Relaxed crystal structures

BiInS (C2/m), relaxed in optB86b-vdW:
{"group": "C2/m", "cell": {"a": 12.604, "b": 4.111, "c": 7.687, "beta": 117.72}, "sites": [["Bi", "4i", 0.15, 0, 0.4443], ["In", "4i", 0.1646, 0, 0.0815], ["S", "4i", 0.389, 0, 0.1492]]}

InSiS (R-3m), relaxed in optB86b-vdW:
{"group": "R-3m", "cell": {"a": 3.878, "c": 33.951}, "sites": [["Si", "6c", 0, 0, 0.678], ["In", "6c", 0, 0, 0.7547], ["S", "6c", 0, 0, 0.1228]]}

InSi4S (R-3m), relaxed in optB86b-vdW:
{"group": "R-3m", "cell": {"a": 3.865, "c": 62.332}, "sites": [["Si", "6c", 0, 0, 0.019], ["Si", "6c", 0, 0, 0.3649], ["Si", "6c", 0, 0, 0.4028], ["Si", "6c", 0, 0, 0.7486], ["In", "6c", 0, 0, 0.7903], ["S", "6c", 0, 0, 0.1428]]}

In2TeS (R3m), relaxed in optB86b-vdW:
{"group": "R3m", "cell": {"a": 4.118, "c": 25.245}, "sites": [["In", "3a", 0, 0, 0], ["In", "3a", 0, 0, 0.1108], ["S", "3a", 0, 0, 0.291], ["Te", "3a", 0, 0, 0.5039]]}

In3Mo2S7 (P-6), relaxed in optB86b-vdW:
{"group": "P-6", "cell": {"a": 6.466, "c": 15.019}, "sites": [["Mo", "1a", 0, 0, 0], ["Mo", "3j", 0.5016, 0.0003, 0], ["S", "2i", "2/3", "1/3", 0.1034], ["S", "6l", 0.1646, 0.3335, 0.1029], ["S", "6l", 0.6666, 0.0009, 0.3218], ["In", "6l", 0.3329, -0.0004, 0.4071]]}

InAsS (P3m1), relaxed in optB86b-vdW:
{"group": "P3m1", "cell": {"a": 3.801, "c": 12.251}, "sites": [["In", "1a", 0, 0, 0.1118], ["In", "1a", 0, 0, 0.883], ["S", "1b", "1/3", "2/3", 0.2135], ["S", "1b", "1/3", "2/3", 0.7813], ["As", "1c", "2/3", "1/3", 0.44], ["As", "1a", 0, 0, 0.5479]]}

In5P8S5 (C2), relaxed in optB86b-vdW:
{"group": "C2", "cell": {"a": 18.933, "b": 6.628, "c": 14.036, "beta": 90.66}, "sites": [["P", "4c", 0.0234, -0.0011, 0.0747], ["P", "4c", 0.0234, 0.5016, 0.075], ["P", "4c", 0.2739, 0, 0.0765], ["P", "4c", 0.2727, 0.5007, 0.0734], ["P", "4c", 0.1025, 0.2503, 0.0754], ["P", "4c", 0.1035, 0.7511, 0.0742], ["P", "4c", 0.3526, 0.2523, 0.0755], ["P", "4c", 0.3531, 0.7493, 0.0746], ["S", "4c", -0.0016, 0.1249, 0.3119], ["S", "4c", 0.1984, 0.1244, 0.311], ["S", "4c", 0.3986, 0.123, 0.312], ["S", "4c", 0.5985, 0.1236, 0.3125], ["S", "4c", 0.7988, 0.1243, 0.3126], ["In", "4c", -0.0009, 0.7925, 0.4003], ["In", "4c", 0.1993, 0.7933, 0.4002], ["In", "4c", 0.3996, 0.7924, 0.401], ["In", "4c", 0.5994, 0.7911, 0.4003], ["In", "4c", 0.7991, 0.791, 0.4002]]}

BiCuS2 (Pnma), relaxed in r2SCAN+rVV10:
{"group": "Pnma", "cell": {"a": 6.183, "b": 3.892, "c": 14.352}, "sites": [["Bi", "4c", 0.2317, 0.25, 0.0621], ["Cu", "4c", 0.7539, 0.75, 0.1718], ["S", "4c", 0.6379, 0.25, 0.0992], ["S", "4c", 0.1211, 0.75, 0.1801]]}

InIrS3 (R3m), relaxed in optB86b-vdW:
{"group": "R3m", "cell": {"a": 3.72, "c": 26.287}, "sites": [["Ir", "3a", 0, 0, 0], ["In", "3a", 0, 0, 0.4664], ["S", "3a", 0, 0, 0.6224], ["S", "3a", 0, 0, 0.3718], ["S", "3a", 0, 0, 0.8469]]}

InRhS3 (R3m), relaxed in optB88-vdW:
{"group": "R3m", "cell": {"a": 3.732, "c": 26.511}, "sites": [["Rh", "3a", 0, 0, 0], ["In", "3a", 0, 0, 0.4668], ["S", "3a", 0, 0, 0.6223], ["S", "3a", 0, 0, 0.3732], ["S", "3a", 0, 0, 0.8471]]}

In2GeS2 (P-3m1), relaxed in optB86b-vdW:
{"group": "P-3m1", "cell": {"a": 3.937, "c": 19.445}, "sites": [["Ge", "2d", "1/3", "2/3", 0.0224], ["In", "2d", "1/3", "2/3", 0.158], ["S", "2c", 0, 0, 0.2169], ["S", "2d", "1/3", "2/3", 0.3683], ["In", "2c", 0, 0, 0.428]]}
